Relaxed structures from a DFT study of Y on Ru's site at the coherent twin boundary on (10-11) in Ru (P63/mmc)

They can include metastable forms and reference structures, such as a clean host or a free molecule. Learned potentials proposed many of the starting structures, and made any amorphous part.

A guest at one site (Ru251Y), relaxed in r2SCAN:
252
Lattice="0 -9.7272 0 9.465 4.8636 0 0 0 37.0777" pbc="T T T"
Ru 0.02 -4.669 0.809
Ru 5.389 -4.669 0.809
Ru 8.103 -4.663 0.795
Ru 2.704 -4.54 0.798
Ru 1.301 0.131 0.783
Ru 4.107 0.131 0.783
Ru 6.771 0.2 0.795
Y 2.704 -7.264 1.144
Ru 9.376 -2.403 1.141
Ru 5.497 2.46 1.141
Ru 1.332 -2.407 1.154
Ru 4.077 -2.407 1.154
Ru 6.756 -2.416 1.15
Ru 8.118 2.448 1.15
Ru 2.704 -0.888 2.843
Ru 6.77 -5.757 2.867
Ru 1.305 -5.709 2.933
Ru 4.103 -5.709 2.933
Ru 0.003 -0.923 2.86
Ru 5.406 -0.923 2.86
Ru 8.104 -0.893 2.867
Ru 2.704 -3.531 3.206
Ru 5.419 -3.506 3.217
Ru 8.121 -3.522 3.206
Ru 6.753 1.341 3.206
Ru 9.455 1.357 3.217
Ru 1.313 -8.421 3.282
Ru 4.096 1.306 3.282
Ru 2.704 -6.896 4.918
Ru 5.411 -6.894 4.949
Ru 1.35 -2.036 4.939
Ru 4.059 -2.036 4.939
Ru 6.768 -2.036 4.944
Ru 9.462 -2.03 4.949
Ru 8.105 2.828 4.944
Ru 2.704 0.198 5.248
Ru 6.758 -4.655 5.264
Ru 9.454 -4.652 5.257
Ru 1.353 -4.639 5.284
Ru 4.055 -4.639 5.284
Ru 5.419 0.212 5.257
Ru 8.115 0.209 5.264
Ru 1.352 -8.024 6.959
Ru 2.704 -3.166 6.958
Ru 5.41 -3.16 6.958
Ru 8.106 -3.166 6.964
Ru 4.057 1.703 6.959
Ru 6.767 1.698 6.964
Ru 9.463 1.704 6.958
Ru 2.704 -5.752 7.342
Ru 5.412 -5.741 7.352
Ru 1.35 -0.873 7.356
Ru 4.058 -0.873 7.356
Ru 6.76 -0.874 7.351
Ru 9.462 -0.877 7.352
Ru 8.113 3.99 7.351
Ru 0.001 -9.175 9.231
Ru 1.353 -6.938 9.234
Ru 4.056 -6.938 9.234
Ru 1.353 -4.312 9.236
Ru 4.055 -4.312 9.236
Ru 6.762 -4.312 9.235
Ru -0.001 -2.072 9.232
Ru 2.704 -2.071 9.231
Ru 5.409 -2.072 9.232
Ru 8.112 -2.074 9.236
Ru 2.704 0.549 9.23
Ru 5.408 0.552 9.231
Ru 8.112 0.552 9.235
Ru 6.761 2.79 9.236
Ru 0 -5.744 11.118
Ru 2.704 -5.742 11.114
Ru 5.408 -5.744 11.118
Ru 1.353 -0.881 11.119
Ru 4.056 -0.881 11.119
Ru 6.761 -0.881 11.118
Ru 8.112 3.983 11.118
Ru 1.352 -8.03 11.508
Ru 0 -3.166 11.505
Ru 2.704 -3.166 11.505
Ru 5.408 -3.166 11.505
Ru 8.113 -3.166 11.508
Ru 4.057 1.697 11.508
Ru 6.76 1.697 11.508
Ru 0 -9.521 13.203
Ru 1.352 -4.658 13.204
Ru 4.056 -4.658 13.204
Ru 6.76 -4.657 13.203
Ru 2.704 0.207 13.202
Ru 5.409 0.206 13.203
Ru 8.113 0.206 13.203
Ru 0 -6.904 13.524
Ru 2.704 -6.904 13.523
Ru 5.408 -6.904 13.524
Ru 1.352 -2.04 13.524
Ru 4.056 -2.04 13.524
Ru 6.76 -2.04 13.524
Ru 8.113 2.823 13.524
Ru 1.352 -8.391 15.242
Ru 0 -3.527 15.242
Ru 2.704 -3.527 15.241
Ru 5.408 -3.527 15.242
Ru 8.113 -3.527 15.242
Ru 4.056 1.337 15.242
Ru 6.761 1.337 15.242
Ru 1.352 -5.769 15.588
Ru 4.057 -5.769 15.588
Ru 6.761 -5.769 15.588
Ru 0 -0.905 15.587
Ru 2.704 -0.906 15.587
Ru 5.408 -0.905 15.587
Ru 8.113 -0.906 15.588
Ru 0 -7.265 17.292
Ru 2.704 -7.265 17.292
Ru 1.352 -2.402 17.292
Ru 4.057 -2.402 17.292
Ru 6.761 -2.401 17.292
Ru 5.408 2.462 17.292
Ru 8.113 2.462 17.292
Ru 0 -4.646 17.633
Ru 2.704 -4.646 17.633
Ru 5.409 -4.646 17.633
Ru 8.113 -4.646 17.633
Ru 1.352 0.218 17.633
Ru 4.056 0.218 17.633
Ru 6.761 0.218 17.633
Ru 1.352 -6.137 19.343
Ru 4.057 -6.137 19.343
Ru 6.761 -6.137 19.343
Ru 0 -1.274 19.343
Ru 2.704 -1.274 19.343
Ru 5.408 -1.274 19.343
Ru 8.113 -1.274 19.343
Ru 0 -8.382 19.684
Ru 1.352 -3.518 19.684
Ru 4.056 -3.518 19.684
Ru 6.761 -3.518 19.684
Ru 2.704 1.345 19.684
Ru 5.409 1.345 19.684
Ru 8.113 1.345 19.684
Ru 0 -5.014 21.388
Ru 2.704 -5.014 21.388
Ru 5.409 -5.014 21.388
Ru 8.113 -5.014 21.388
Ru 1.352 -0.151 21.388
Ru 4.056 -0.151 21.388
Ru 6.761 -0.151 21.388
Ru 1.352 -7.256 21.735
Ru 4.056 -7.256 21.735
Ru 0 -2.393 21.735
Ru 2.704 -2.393 21.734
Ru 5.409 -2.393 21.735
Ru 8.113 -2.393 21.734
Ru 6.761 2.471 21.734
Ru 0 -8.744 23.452
Ru 1.352 -3.88 23.452
Ru 4.056 -3.88 23.452
Ru 6.761 -3.88 23.452
Ru 2.704 0.984 23.452
Ru 5.408 0.984 23.452
Ru 8.113 0.984 23.452
Ru 0 -6.126 23.773
Ru 2.704 -6.126 23.772
Ru 5.409 -6.126 23.773
Ru 1.352 -1.262 23.773
Ru 4.056 -1.262 23.773
Ru 6.761 -1.262 23.772
Ru 8.113 3.601 23.772
Ru 1.352 -7.617 25.469
Ru 4.056 -7.617 25.469
Ru 0 -2.754 25.469
Ru 2.704 -2.752 25.469
Ru 5.409 -2.754 25.469
Ru 8.113 -2.753 25.469
Ru 6.761 2.111 25.469
Ru 1.353 -5.039 25.859
Ru 4.056 -5.039 25.859
Ru 6.761 -5.039 25.858
Ru 0 -0.176 25.859
Ru 2.704 -0.176 25.859
Ru 5.408 -0.176 25.859
Ru 8.113 -0.176 25.858
Ru 1.352 -8.711 27.742
Ru 2.704 -6.47 27.74
Ru 5.41 -6.471 27.744
Ru 0 -3.846 27.743
Ru 2.704 -3.848 27.741
Ru 5.408 -3.846 27.743
Ru 8.112 -3.847 27.741
Ru 1.353 -1.608 27.741
Ru 4.056 -1.608 27.741
Ru 6.761 -1.607 27.74
Ru 9.463 -1.607 27.744
Ru 4.057 1.017 27.742
Ru 6.762 1.016 27.741
Ru 8.113 3.257 27.74
Ru 1.352 -5.043 29.625
Ru 4.056 -5.043 29.625
Ru 6.762 -5.043 29.625
Ru 0 -0.176 29.627
Ru 2.704 -0.18 29.625
Ru 5.409 -0.176 29.627
Ru 8.112 -0.179 29.625
Ru 1.352 -7.621 30.018
Ru 4.057 -7.621 30.018
Ru 0 -2.758 30.018
Ru 2.704 -2.759 30.014
Ru 5.409 -2.758 30.018
Ru 8.113 -2.754 30.012
Ru 6.76 2.11 30.012
Ru 2.704 -6.131 31.714
Ru 5.411 -6.128 31.708
Ru 1.352 -1.269 31.707
Ru 4.056 -1.269 31.707
Ru 6.764 -1.27 31.716
Ru 9.462 -1.264 31.708
Ru 8.109 3.594 31.716
Ru 1.349 -3.885 32.028
Ru 4.06 -3.885 32.028
Ru 6.759 -3.884 32.036
Ru 9.459 -3.885 32.032
Ru 2.704 0.982 32.033
Ru 5.415 0.979 32.032
Ru 8.115 0.98 32.036
Ru 1.346 -7.274 33.741
Ru 4.062 -7.274 33.741
Ru 2.704 -2.398 33.755
Ru 5.412 -2.393 33.754
Ru 8.11 -2.399 33.757
Ru 6.764 2.465 33.757
Ru 9.461 2.471 33.754
Ru 0.004 -5.018 34.095
Ru 2.704 -5.011 34.115
Ru 5.404 -5.018 34.095
Ru 8.117 -5.014 34.102
Ru 1.334 -0.173 34.087
Ru 4.074 -0.173 34.087
Ru 6.756 -0.15 34.102
Ru 2.704 1.293 35.721
Ru 0.016 -8.389 35.827
Ru 1.344 -3.512 35.819
Ru 4.065 -3.512 35.819
Ru 6.764 -3.53 35.816
Ru 5.393 1.338 35.827
Ru 8.11 1.334 35.816
Ru 1.307 -6.112 36.088
Ru 4.102 -6.112 36.088
Ru 5.42 -1.29 36.135
Ru 9.453 3.574 36.135
Ru 6.753 -6.149 36.155
Ru 2.704 -1.269 36.165
Ru 8.121 -1.285 36.155

A guest at one site (Ru251Y), relaxed in r2SCAN:
252
Lattice="0 -9.7272 0 9.465 4.8636 0 0 0 37.0777" pbc="T T T"
Ru 2.724 -4.644 0.796
Ru 5.403 -4.634 0.8
Ru 8.025 -4.647 0.808
Y 1.352 0.215 0.804
Ru 4.144 0.217 0.808
Ru 6.767 0.229 0.8
Ru 9.445 0.22 0.796
Ru 4.036 -2.381 1.14
Ru 8.133 2.482 1.14
Ru 2.756 -7.182 1.166
Ru 1.352 -2.507 1.152
Ru 6.752 -2.386 1.154
Ru 9.413 -2.319 1.166
Ru 5.418 2.477 1.154
Ru 1.352 -5.777 2.854
Ru 4.067 -5.757 2.886
Ru 6.767 -5.761 2.865
Ru 2.751 -0.936 2.935
Ru 5.402 -0.897 2.865
Ru 8.102 -0.893 2.886
Ru 9.418 3.928 2.935
Ru 2.712 -3.536 3.207
Ru 5.412 -3.518 3.21
Ru 8.129 -3.524 3.199
Ru 4.041 1.34 3.199
Ru 6.758 1.345 3.21
Ru 9.457 1.327 3.207
Ru 1.352 -8.341 3.305
Ru 5.403 -6.906 4.936
Ru 1.352 -2.046 4.925
Ru 4.05 -2.039 4.943
Ru 6.767 -2.042 4.936
Ru 8.119 2.825 4.943
Ru 2.724 -6.884 4.955
Ru 9.446 -2.021 4.955
Ru 1.352 -4.657 5.258
Ru 4.06 -4.659 5.26
Ru 6.757 -4.655 5.257
Ru 9.46 -4.642 5.273
Ru 2.709 0.221 5.273
Ru 5.412 0.209 5.257
Ru 8.109 0.204 5.26
Ru 1.352 -8.028 6.961
Ru 2.707 -3.165 6.966
Ru 5.407 -3.164 6.955
Ru 8.106 -3.166 6.961
Ru 4.063 1.698 6.961
Ru 6.762 1.7 6.955
Ru 9.462 1.698 6.966
Ru 5.412 -5.739 7.346
Ru 1.352 -0.878 7.348
Ru 6.757 -0.876 7.346
Ru 0.001 -5.739 7.354
Ru 2.704 -5.739 7.354
Ru 4.06 -0.884 7.352
Ru 8.11 3.98 7.352
Ru 0.001 -9.175 9.232
Ru 1.352 -6.935 9.233
Ru 4.057 -6.937 9.233
Ru 1.352 -4.31 9.238
Ru 4.056 -4.311 9.228
Ru 6.761 -4.315 9.239
Ru 0.001 -2.071 9.235
Ru 2.704 -2.071 9.235
Ru 5.412 -2.074 9.233
Ru 8.112 -2.073 9.233
Ru 5.408 0.549 9.239
Ru 2.704 0.552 9.232
Ru 8.113 0.552 9.228
Ru 6.757 2.79 9.233
Ru -0.001 -5.745 11.118
Ru 2.705 -5.745 11.118
Ru 5.408 -5.745 11.118
Ru 1.352 -0.88 11.117
Ru 4.057 -0.879 11.116
Ru 6.761 -0.882 11.118
Ru 8.112 3.984 11.116
Ru 1.352 -8.03 11.507
Ru 0 -3.166 11.506
Ru 2.704 -3.166 11.506
Ru 5.408 -3.168 11.506
Ru 8.113 -3.165 11.506
Ru 4.056 1.698 11.506
Ru 6.761 1.696 11.506
Ru 0 -9.521 13.203
Ru 1.352 -4.657 13.203
Ru 4.056 -4.657 13.203
Ru 6.76 -4.657 13.203
Ru 2.705 0.206 13.203
Ru 5.409 0.206 13.203
Ru 8.113 0.206 13.203
Ru 0 -6.903 13.524
Ru 2.704 -6.903 13.524
Ru 5.409 -6.904 13.524
Ru 1.352 -2.04 13.523
Ru 4.057 -2.04 13.523
Ru 6.761 -2.04 13.524
Ru 8.113 2.824 13.523
Ru 1.352 -8.391 15.241
Ru 0 -3.527 15.241
Ru 2.704 -3.527 15.241
Ru 5.409 -3.527 15.242
Ru 8.113 -3.527 15.241
Ru 4.056 1.337 15.241
Ru 6.761 1.336 15.242
Ru 1.352 -5.77 15.587
Ru 4.057 -5.769 15.587
Ru 6.761 -5.769 15.587
Ru 0 -0.906 15.587
Ru 2.704 -0.906 15.587
Ru 5.409 -0.906 15.587
Ru 8.113 -0.906 15.587
Ru 0 -7.265 17.292
Ru 2.704 -7.265 17.292
Ru 1.352 -2.402 17.292
Ru 4.056 -2.401 17.291
Ru 6.761 -2.402 17.292
Ru 5.409 2.462 17.292
Ru 8.113 2.462 17.291
Ru 0 -4.646 17.633
Ru 2.704 -4.646 17.633
Ru 5.408 -4.646 17.633
Ru 8.113 -4.646 17.633
Ru 1.352 0.217 17.632
Ru 4.056 0.217 17.633
Ru 6.761 0.217 17.633
Ru 1.352 -6.138 19.343
Ru 4.056 -6.138 19.343
Ru 6.761 -6.138 19.343
Ru 0 -1.274 19.343
Ru 2.704 -1.274 19.343
Ru 5.409 -1.274 19.343
Ru 8.113 -1.274 19.343
Ru 0 -8.382 19.684
Ru 1.352 -3.519 19.684
Ru 4.056 -3.519 19.684
Ru 6.761 -3.518 19.684
Ru 2.704 1.345 19.684
Ru 5.409 1.345 19.684
Ru 8.113 1.345 19.684
Ru 0 -5.014 21.388
Ru 2.704 -5.014 21.388
Ru 5.409 -5.015 21.388
Ru 8.113 -5.014 21.388
Ru 1.352 -0.151 21.388
Ru 4.056 -0.151 21.388
Ru 6.761 -0.151 21.388
Ru 1.352 -7.257 21.734
Ru 4.056 -7.257 21.734
Ru 0 -2.393 21.734
Ru 2.704 -2.393 21.734
Ru 5.409 -2.393 21.734
Ru 8.113 -2.393 21.734
Ru 6.761 2.47 21.734
Ru 0 -8.744 23.452
Ru 1.352 -3.88 23.452
Ru 4.056 -3.88 23.452
Ru 6.761 -3.88 23.452
Ru 2.704 0.983 23.452
Ru 5.409 0.983 23.452
Ru 8.113 0.984 23.452
Ru 0 -6.127 23.772
Ru 2.704 -6.127 23.772
Ru 5.409 -6.126 23.772
Ru 1.352 -1.263 23.773
Ru 4.056 -1.263 23.773
Ru 6.761 -1.263 23.772
Ru 8.113 3.6 23.773
Ru 1.352 -7.617 25.469
Ru 4.057 -7.618 25.469
Ru 0 -2.754 25.469
Ru 2.704 -2.754 25.469
Ru 5.408 -2.754 25.469
Ru 8.113 -2.755 25.469
Ru 6.761 2.11 25.469
Ru 1.352 -5.04 25.859
Ru 4.056 -5.04 25.859
Ru 6.76 -5.04 25.858
Ru 0.001 -0.176 25.858
Ru 2.704 -0.176 25.858
Ru 5.409 -0.177 25.858
Ru 8.113 -0.177 25.859
Ru 1.352 -8.711 27.743
Ru -0.001 -6.471 27.742
Ru 2.705 -6.471 27.742
Ru 5.409 -6.47 27.741
Ru 0 -3.847 27.742
Ru 2.704 -3.847 27.742
Ru 5.408 -3.847 27.741
Ru 8.113 -3.848 27.743
Ru 1.352 -1.606 27.744
Ru 4.055 -1.608 27.739
Ru 6.76 -1.607 27.741
Ru 4.057 1.016 27.743
Ru 6.761 1.016 27.741
Ru 8.114 3.256 27.739
Ru 1.352 -5.044 29.627
Ru 4.056 -5.044 29.627
Ru 6.762 -5.042 29.622
Ru 0 -0.179 29.626
Ru 2.704 -0.179 29.626
Ru 5.408 -0.178 29.622
Ru 8.113 -0.181 29.627
Ru 1.352 -7.619 30.018
Ru 4.055 -7.623 30.018
Ru 0.001 -2.757 30.016
Ru 2.703 -2.757 30.016
Ru 5.411 -2.758 30.014
Ru 8.114 -2.759 30.018
Ru 6.759 2.105 30.014
Ru 2.705 -6.134 31.707
Ru 5.407 -6.134 31.712
Ru 1.352 -1.262 31.719
Ru 4.059 -1.27 31.71
Ru 6.762 -1.271 31.712
Ru 9.464 -1.27 31.707
Ru 8.11 3.594 31.71
Ru -0.001 -8.752 32.034
Ru 1.352 -3.884 32.033
Ru 4.058 -3.889 32.032
Ru 6.756 -3.885 32.029
Ru 2.705 0.975 32.034
Ru 5.413 0.978 32.029
Ru 8.111 0.974 32.032
Ru 0.001 -2.412 33.73
Ru 2.703 -2.412 33.73
Ru 1.352 -7.252 33.767
Ru 4.065 -7.265 33.757
Ru 5.405 -2.4 33.75
Ru 8.104 -2.402 33.757
Ru 6.764 2.464 33.75
Ru 2.706 -5.021 34.102
Ru 5.416 -5.022 34.096
Ru 8.11 -5.027 34.09
Ru 1.352 -0.163 34.121
Ru 4.059 -0.164 34.09
Ru 6.753 -0.158 34.096
Ru 9.463 -0.157 34.102
Ru 9.424 -3.492 35.743
Ru 2.745 1.372 35.743
Ru 1.352 -3.52 35.822
Ru 4.067 -3.542 35.81
Ru 6.77 -3.526 35.82
Ru 5.399 1.338 35.82
Ru 8.103 1.322 35.81
Ru 2.752 -1.341 36.089
Ru 9.418 3.523 36.089
Ru 1.352 -6.158 36.177
Ru 6.752 -6.153 36.154
Ru 4.053 -6.123 36.161
Ru 5.418 -1.29 36.154
Ru 8.116 -1.259 36.161
